Relaxed surfaces of U3Rh4P4 (Immm)

Miller indices refer to the conventional cell with roughly a = 4.0 Å, b = 7.0 Å, c = 12.9 Å. A slab's termination, or an adsorbate's site, needn't be the most stable one. Unless it was free, the lattice is the bulk crystal's, which may come from another functional.

A (121) slab (16 P, 16 Rh and 12 U atoms), relaxed in r2SCAN:
44
Lattice="7.5947 0 0 2.3048 9.1791 0 0 0 24.5456" pbc="T T F"
Rh 4.534 0.795 8.132
P 6.233 2.409 8.144
P 3.632 6.555 8.122
P 7.445 7.68 8.075
U 3.67 3.81 8.3
Rh 8.91 5.882 8.431
U 2.343 9.015 8.391
U 6.054 5.154 8.642
Rh 0.817 3.053 8.737
P 2.384 1.287 9.023
Rh 5.319 7.961 9.093
P 8.498 4.839 10.438
Rh 7.721 7.364 10.42
U 4.937 1.111 10.675
P 4.76 3.908 10.849
Rh 2.537 3.046 10.862
U 3.33 6.277 10.952
P 9.564 8.66 11.115
Rh 1.879 0.358 11.171
U 7.078 2.306 11.16
Rh 6.491 5.256 11.649
P 5.743 7.751 11.564
Rh 1.239 4.526 12.898
P 1.987 2.032 12.983
Rh 3.545 0.245 13.376
P 5.76 1.122 13.432
U 8.246 7.476 13.388
U 4.4 3.505 13.595
P 2.97 5.875 13.698
Rh 5.192 6.736 13.685
U 2.792 8.671 13.873
Rh 7.603 2.418 14.127
P 6.826 4.944 14.11
Rh 2.411 1.822 15.454
P 5.345 8.496 15.525
Rh 6.913 6.729 15.811
U 1.675 4.629 15.906
Rh 6.414 3.901 16.116
U 5.387 0.767 16.156
U 4.059 5.971 16.247
P 4.097 3.228 16.425
P 9.092 7.374 16.403
Rh 3.196 8.988 16.415
P 7.879 2.103 16.473

A (013) slab (24 P, 24 Rh and 18 U atoms), relaxed in r2SCAN:
66
Lattice="7.9676 0 0 1.9827 12.2989 0 0 0 25.2199" pbc="T T F"
P 1.986 11.248 7.738
P 5.97 11.248 7.738
P 1.984 4.108 7.777
P 5.968 4.108 7.777
Rh 2.261 8.966 7.886
Rh 6.245 8.966 7.886
U 3.973 2.136 8.23
U 7.957 2.136 8.23
Rh 3.983 12.204 8.218
Rh 7.967 12.204 8.218
U 3.977 5.71 8.883
U 7.96 5.71 8.883
U 3.973 9.562 9.631
U 7.957 9.562 9.631
P 1.981 7.456 9.786
P 5.965 7.456 9.786
Rh 2.007 3.464 10.124
Rh 5.991 3.464 10.124
Rh 1.984 11.998 10.073
Rh 5.967 11.998 10.073
P 1.989 1.131 10.282
P 5.973 1.131 10.282
P 3.992 4.452 11.414
P 7.975 4.452 11.414
Rh 3.991 2.084 11.495
Rh 7.975 2.084 11.495
Rh 1.997 5.856 11.645
Rh 5.981 5.856 11.645
P 1.989 10.208 11.558
P 5.972 10.208 11.558
U 4 8.166 11.775
U 7.984 8.166 11.775
U 3.984 11.893 12.61
U 7.968 11.893 12.61
U 1.985 3.321 13.445
U 5.968 3.321 13.445
Rh 3.988 5.631 13.575
Rh 7.972 5.631 13.575
P 3.996 1.279 13.662
P 7.98 1.279 13.662
Rh 1.994 9.403 13.724
Rh 5.978 9.403 13.724
P 1.993 7.035 13.806
P 5.977 7.035 13.806
P 3.996 10.356 14.938
P 7.98 10.356 14.938
Rh 3.978 8.023 15.096
Rh 7.962 8.023 15.096
Rh 2 11.788 15.147
Rh 5.984 11.788 15.147
P 4.004 4.032 15.434
P 7.988 4.032 15.434
U 2.012 1.925 15.589
U 5.995 1.925 15.589
U 2.008 5.777 16.337
U 5.992 5.777 16.337
U 2.012 9.351 16.99
U 5.995 9.351 16.99
Rh 3.985 11.582 17.002
Rh 7.968 11.582 17.002
Rh 3.723 2.521 17.333
Rh 7.707 2.521 17.333
P 4.001 7.379 17.443
P 7.985 7.379 17.443
P 3.999 0.239 17.482
P 7.982 0.239 17.482

A (001) slab (16 P, 16 Rh and 12 U atoms), relaxed in r2SCAN with the first 16 atoms held:
44
Lattice="6.9826 0 0 0 7.9676 0 0 0 27.0485" pbc="T T F"
U 3.491 3.971 11.627
U 3.491 7.954 11.627
P 1.894 1.974 12.892
P 5.088 1.974 12.892
U 0 3.965 12.892
P 1.894 5.957 12.892
P 5.088 5.957 12.892
U 0 7.949 12.892
U 3.491 3.96 14.157
U 3.491 7.944 14.157
Rh 1.418 1.967 15.22
Rh 5.565 1.967 15.22
Rh 1.418 5.951 15.22
Rh 5.565 5.951 15.22
P 0 3.959 15.771
P 0 7.943 15.771
U 0 1.973 7.947
U 0 5.957 7.947
Rh 2.085 3.967 8.839
Rh 4.898 3.967 8.839
Rh 2.085 7.951 8.839
Rh 4.898 7.951 8.839
P 3.491 1.975 9.07
P 3.491 5.959 9.07
P 0 3.968 10.058
P 0 7.952 10.058
Rh 1.426 1.977 10.597
Rh 5.556 1.977 10.597
Rh 1.426 5.961 10.597
Rh 5.556 5.961 10.597
P 3.491 1.974 16.407
P 3.491 5.957 16.407
Rh 2.084 3.967 17.004
Rh 4.898 3.967 17.004
Rh 2.084 7.951 17.004
Rh 4.898 7.951 17.004
U 0 1.96 18.188
U 0 5.944 18.188
U 3.491 1.957 19.148
U 3.491 5.941 19.148
P 1.626 3.947 19.357
P 5.357 3.947 19.357
P 1.626 7.931 19.357
P 5.357 7.931 19.357

A (015) slab (40 P, 40 Rh and 30 U atoms), relaxed in r2SCAN:
110
Lattice="7.9676 0 0 1.9827 18.6089 0 0 0 26.5475" pbc="T T F"
P 1.992 17.635 7.658
P 5.975 17.635 7.658
Rh 2.044 11.26 8.238
Rh 6.028 11.26 8.238
Rh 3.473 6.935 8.29
Rh 7.457 6.935 8.29
P 2.05 8.854 8.272
P 6.034 8.854 8.272
U 3.998 15.759 8.381
U 7.982 15.759 8.381
U 2 0.819 8.477
U 5.984 0.819 8.477
U 1.974 4.904 8.467
U 5.958 4.904 8.467
P 4.03 12.468 8.589
P 8.013 12.468 8.589
P 3.979 2.771 8.826
P 7.962 2.771 8.826
Rh 2.037 13.866 8.824
Rh 6.02 13.866 8.824
Rh 4.06 9.577 9.116
Rh 8.043 9.577 9.116
Rh 2.006 17.593 10.115
Rh 5.99 17.593 10.115
P 4.001 5.686 10.261
P 7.985 5.686 10.261
Rh 4.03 13.604 10.687
Rh 8.014 13.604 10.687
P 2.013 15.3 10.661
P 5.997 15.3 10.661
U 2.001 3.735 10.782
U 5.985 3.735 10.782
U 2.007 11.326 10.842
U 5.991 11.326 10.842
U 1.989 7.533 10.871
U 5.973 7.533 10.871
Rh 4.005 1.636 11.034
Rh 7.989 1.636 11.034
P 2.014 0.044 11.15
P 5.998 0.044 11.15
P 3.991 9.331 11.473
P 7.975 9.331 11.473
Rh 3.998 16.29 11.575
Rh 7.982 16.29 11.575
Rh 4.003 5.457 12.566
Rh 7.987 5.457 12.566
P 3.992 12.323 12.634
P 7.976 12.323 12.634
Rh 2.01 1.577 12.985
Rh 5.994 1.577 12.985
P 3.995 3.104 12.983
P 7.979 3.104 12.983
U 2.003 10.382 13.24
U 5.987 10.382 13.24
U 2.001 14.142 13.274
U 5.985 14.142 13.274
U 1.999 17.903 13.308
U 5.983 17.903 13.308
P 2.008 6.572 13.565
P 5.992 6.572 13.565
Rh 3.993 8.098 13.563
Rh 7.977 8.098 13.563
P 3.994 15.962 13.914
P 7.977 15.962 13.914
Rh 2 4.219 13.981
Rh 5.984 4.219 13.981
Rh 3.988 11.995 14.973
Rh 7.971 11.995 14.973
P 2.012 0.345 15.074
P 5.996 0.345 15.074
P 3.989 9.632 15.398
P 7.973 9.632 15.398
Rh 1.998 8.039 15.514
Rh 5.982 8.039 15.514
U 4.014 2.143 15.676
U 7.998 2.143 15.676
U 1.995 16.959 15.705
U 5.979 16.959 15.705
U 4.002 5.941 15.766
U 7.986 5.941 15.766
P 1.989 12.984 15.886
P 5.973 12.984 15.886
Rh 3.956 14.681 15.861
Rh 7.94 14.681 15.861
P 2.002 3.989 16.287
P 5.986 3.989 16.287
Rh 1.996 10.692 16.433
Rh 5.98 10.692 16.433
Rh 1.944 0.099 17.431
Rh 5.927 0.099 17.431
P 2.025 6.905 17.722
P 6.008 6.905 17.722
Rh 1.966 14.419 17.724
Rh 5.949 14.419 17.724
P 3.956 15.817 17.959
P 7.94 15.817 17.959
U 4.029 4.772 18.081
U 8.013 4.772 18.081
U 4.003 8.856 18.07
U 7.986 8.856 18.07
U 3.988 12.525 18.167
U 7.972 12.525 18.167
P 3.953 0.821 18.276
P 7.937 0.821 18.276
Rh 2.53 2.74 18.258
Rh 6.514 2.74 18.258
Rh 1.958 17.025 18.31
Rh 5.942 17.025 18.31
P 2.011 10.649 18.889
P 5.994 10.649 18.889
